Relaxed surfaces of Pr4Zn2P2O5 (R-3m)

Miller indices refer to the conventional cell with roughly a = 4.0 Å, c = 98.9 Å. A slab's termination, or an adsorbate's site, needn't be the most stable one. Unless it was free, the lattice is the bulk crystal's, which may come from another functional.

A (1 0 -1 13) slab (40 O, 16 P, 32 Pr and 16 Zn atoms), relaxed in r2SCAN with the first 38 atoms held:
104
Lattice="3.9654 0 0 -1.9827 36.1725 0 0 0 27.884" pbc="T T F"
O 0 16.098 11.699
P 1.983 1.004 12.233
Pr 1.983 6.658 12.193
O 1.983 11.964 12.31
Pr 0 31.365 12.344
Pr 0 3.394 12.41
P 0 9.091 12.351
O 1.983 22.796 12.444
P 0 25.669 12.403
P 1.983 33.756 12.521
Pr 1.983 28.102 12.561
O 0 18.661 13.055
O 1.983 4.451 13.189
Zn 1.983 10.082 13.159
Pr 0 12.853 13.164
O 0 29.158 13.34
Zn 0 34.866 13.276
O 1.983 14.683 13.594
Pr 1.983 19.695 13.844
Pr 0 16.478 14.04
O 0 21.489 14.29
O 1.983 7.014 14.544
Zn 1.983 1.307 14.608
Pr 1.983 23.319 14.72
Zn 0 26.091 14.725
O 0 31.721 14.695
O 1.983 17.511 14.829
Pr 0 8.07 15.323
P 0 2.416 15.363
O 0 13.377 15.44
Pr 1.983 4.807 15.54
P 1.983 10.504 15.481
P 1.983 27.082 15.533
Pr 1.983 32.778 15.474
O 0 24.208 15.574
Pr 0 29.515 15.691
P 0 35.169 15.651
O 1.983 20.074 16.185
O 1.983 4.089 8.381
Pr 0 13.278 8.455
O 0 28.965 8.507
O 1.983 14.245 8.574
O 0 19.351 8.565
Pr 1.983 20.465 8.794
Zn 0 34.657 8.789
Zn 0 23.683 8.89
P 1.983 35.874 8.939
Pr 0 5.135 9.021
P 1.983 24.762 8.95
P 1.983 7.67 9.133
O 0 11.048 9.082
Pr 1.983 29.985 9.171
Pr 1.983 1.988 9.329
P 0 32.38 9.251
O 0 21.918 9.441
Pr 0 26.896 9.465
O 1.983 17.223 10.011
O 0 3.004 10.114
Zn 0 8.255 10.077
Pr 1.983 10.788 10.243
Zn 1.983 33.274 10.203
O 1.983 27.864 10.276
Pr 0 18.167 10.648
O 0 13.472 10.695
Pr 1.983 15.119 10.901
O 1.983 20.196 11.142
O 0 5.597 11.382
Zn 1.983 36.048 11.392
Zn 1.983 24.662 11.483
O 1.983 30.346 11.543
Pr 0 21.749 11.742
Pr 1.983 14.423 16.142
O 0 5.826 16.341
Zn 0 11.51 16.401
Zn 0 0.125 16.492
O 1.983 30.575 16.502
O 0 15.977 16.742
Pr 0 21.053 16.983
Pr 1.983 18.005 17.236
O 1.983 22.701 17.189
O 0 8.309 17.608
Pr 0 25.385 17.641
Zn 0 2.899 17.681
Zn 1.983 27.918 17.807
O 1.983 33.168 17.77
O 0 18.949 17.873
Pr 1.983 9.276 18.419
O 1.983 14.254 18.443
P 1.983 3.793 18.633
Pr 0 34.185 18.555
Pr 0 6.187 18.713
O 1.983 25.124 18.802
P 0 28.503 18.751
P 0 0.298 18.945
P 0 11.411 18.934
Pr 1.983 31.038 18.863
Zn 1.983 12.489 18.994
Zn 1.983 1.515 19.095
Pr 0 15.707 19.09
O 1.983 16.822 19.319
O 0 21.928 19.31
O 1.983 7.207 19.377
Pr 1.983 22.895 19.429
O 0 32.083 19.503
